Relaxed structures: Y2NiGe3

Biaxial strain was applied to Y2NiGe3 in the (11-20) plane. Positive strain is tensile. Indices refer to the conventional cell of the ordered crystal (P6/mmm). The atoms and the rest of the lattice relaxed, so that the only stress is the imposed one.

Y2NiGe3 (P6/mmm), -3% biaxial strain in the (11-20) plane, relaxed in r2SCAN (VASP):
{"group": "Cmmm", "cell": {"a": 8.292, "b": 13.7, "c": 3.958}, "sites": [["Ge", "4j", 0, 0.173, 0.5], ["Ge", "8q", 0.2413, 0.4125, 0.5], ["Ni", "4j", 0, 0.3362, 0.5], ["Y", "2a", 0, 0, 0], ["Y", "2b", 0, 0.5, 0], ["Y", "4e", 0.25, 0.25, 0]]}

Y2NiGe3 (P6/mmm), -3% biaxial strain in the (11-20) plane, relaxed in PBEsol (VASP):
{"group": "Cmmm", "cell": {"a": 8.278, "b": 13.657, "c": 3.879}, "sites": [["Ge", "4j", 0, 0.1731, 0.5], ["Ge", "8q", 0.2421, 0.4126, 0.5], ["Ni", "4j", 0, 0.3367, 0.5], ["Y", "2a", 0, 0, 0], ["Y", "2b", 0, 0.5, 0], ["Y", "4e", 0.25, 0.25, 0]]}

Y2NiGe3 (P6/mmm), -1.5% biaxial strain in the (11-20) plane, relaxed in r2SCAN (VASP):
{"group": "Cmmm", "cell": {"a": 8.221, "b": 13.912, "c": 4.019}, "sites": [["Ge", "4j", 0, 0.1732, 0.5], ["Ge", "8q", 0.2406, 0.4129, 0.5], ["Ni", "4j", 0, 0.3348, 0.5], ["Y", "2a", 0, 0, 0], ["Y", "2b", 0, 0.5, 0], ["Y", "4e", 0.25, 0.25, 0]]}

Y2NiGe3 (P6/mmm), -1.5% biaxial strain in the (11-20) plane, relaxed in PBEsol (VASP):
{"group": "Cmmm", "cell": {"a": 8.201, "b": 13.868, "c": 3.939}, "sites": [["Ge", "4j", 0, 0.1732, 0.5], ["Ge", "8q", 0.2412, 0.413, 0.5], ["Ni", "4j", 0, 0.335, 0.5], ["Y", "2a", 0, 0, 0], ["Y", "2b", 0, 0.5, 0], ["Y", "4e", 0.25, 0.25, 0]]}

Y2NiGe3 (P6/mmm), +1.5% biaxial strain in the (11-20) plane, relaxed in r2SCAN (VASP):
{"group": "Cmmm", "cell": {"a": 8.092, "b": 14.336, "c": 4.141}, "sites": [["Ge", "4j", 0, 0.1737, 0.5], ["Ge", "8q", 0.2392, 0.4136, 0.5], ["Ni", "4j", 0, 0.332, 0.5], ["Y", "2a", 0, 0, 0], ["Y", "2b", 0, 0.5, 0], ["Y", "4e", 0.25, 0.25, 0]]}

Y2NiGe3 (P6/mmm), +1.5% biaxial strain in the (11-20) plane, relaxed in PBEsol (VASP):
{"group": "Cmmm", "cell": {"a": 8.063, "b": 14.29, "c": 4.059}, "sites": [["Ge", "4j", 0, 0.1732, 0.5], ["Ge", "8q", 0.2392, 0.4138, 0.5], ["Ni", "4j", 0, 0.3317, 0.5], ["Y", "2a", 0, 0, 0], ["Y", "2b", 0, 0.5, 0], ["Y", "4e", 0.25, 0.25, 0]]}

Y2NiGe3 (P6/mmm), +3% biaxial strain in the (11-20) plane, relaxed in r2SCAN (VASP):
{"group": "Cmmm", "cell": {"a": 8.034, "b": 14.548, "c": 4.202}, "sites": [["Ge", "4j", 0, 0.1739, 0.5], ["Ge", "8q", 0.2383, 0.4139, 0.5], ["Ni", "4j", 0, 0.3306, 0.5], ["Y", "2a", 0, 0, 0], ["Y", "2b", 0, 0.5, 0], ["Y", "4e", 0.25, 0.25, 0]]}

Y2NiGe3 (P6/mmm), +3% biaxial strain in the (11-20) plane, relaxed in PBEsol (VASP):
{"group": "Cmmm", "cell": {"a": 8.002, "b": 14.501, "c": 4.119}, "sites": [["Ge", "4j", 0, 0.1732, 0.5], ["Ge", "8q", 0.2381, 0.4141, 0.5], ["Ni", "4j", 0, 0.33, 0.5], ["Y", "2a", 0, 0, 0], ["Y", "2b", 0, 0.5, 0], ["Y", "4e", 0.25, 0.25, 0]]}

Y2NiGe3 (P6/mmm), +3% biaxial strain in the (11-20) plane, other dimensions held, relaxed in r2SCAN (VASP):
{"group": "Cmmm", "cell": {"a": 8.154, "b": 14.548, "c": 4.202}, "sites": [["Ge", "4j", 0, 0.1741, 0.5], ["Ge", "8q", 0.2384, 0.4135, 0.5], ["Ni", "4j", 0, 0.3316, 0.5], ["Y", "2a", 0, 0, 0], ["Y", "2b", 0, 0.5, 0], ["Y", "4e", 0.25, 0.25, 0]]}

Y2NiGe3 (P6/mmm), +3% biaxial strain in the (11-20) plane, other dimensions held, relaxed in PBEsol (VASP):
{"group": "Cmmm", "cell": {"a": 8.129, "b": 14.501, "c": 4.119}, "sites": [["Ge", "4j", 0, 0.1737, 0.5], ["Ge", "8q", 0.2385, 0.4137, 0.5], ["Ni", "4j", 0, 0.3313, 0.5], ["Y", "2a", 0, 0, 0], ["Y", "2b", 0, 0.5, 0], ["Y", "4e", 0.25, 0.25, 0]]}
